Relaxed crystal structures

CrO2Cl2 (P21), relaxed in r2SCAN+rVV10:
{"group": "P2_1", "cell": {"a": 6.306, "b": 4.817, "c": 7.039, "beta": 106.79}, "sites": [["Cr", "2a", 0.1558, 0, 0.2713], ["Cl", "2a", 0.2885, 0.1279, 0.5686], ["Cl", "2a", 0.3568, 0.133, 0.0969], ["O", "2a", 0.0825, 0.6194, 0.8135], ["O", "2a", 0.144, 0.6765, 0.2647]]}

Hg3O2Cl2 (P-1), relaxed in r2SCAN+rVV10:
{"group": "P-1", "cell": {"a": 3.714, "b": 3.805, "c": 11.824, "alpha": 90.08, "beta": 85.4, "gamma": 60.58}, "sites": [["Hg", "1a", 0, 0, 0], ["Hg", "2i", 0.1649, 0.5262, 0.2373], ["O", "2i", 0.4092, 0.765, 0.1191], ["Cl", "2i", 0.8707, 0.2921, 0.3776]]}

Hg9O8Cl2 (P-1), relaxed in r2SCAN+rVV10:
{"group": "P-1", "cell": {"a": 3.577, "b": 3.681, "c": 29.16, "alpha": 90.64, "beta": 88.5, "gamma": 61.23}, "sites": [["Hg", "1a", 0, 0, 0], ["Hg", "2i", 0.2218, 0.5127, 0.0976], ["Hg", "2i", 0.4436, 0.0255, 0.1952], ["Hg", "2i", 0.6665, 0.5385, 0.2928], ["Hg", "2i", 0.8979, 0.0438, 0.391], ["O", "2i", 0.4462, 0.7567, 0.0488], ["O", "2i", -0.0026, 0.2687, 0.1464], ["O", "2i", 0.89, 0.7825, 0.2439], ["O", "2i", 0.445, 0.2959, 0.342], ["Cl", "2i", 0.379, 0.795, 0.4499]]}

HgO (Pnma), relaxed in r2SCAN+rVV10:
{"group": "Pnma", "cell": {"a": 6.642, "b": 5.483, "c": 3.519}, "sites": [["Hg", "4c", 0.1143, 0.25, 0.2491], ["O", "4c", 0.3634, 0.25, 0.5858]]}
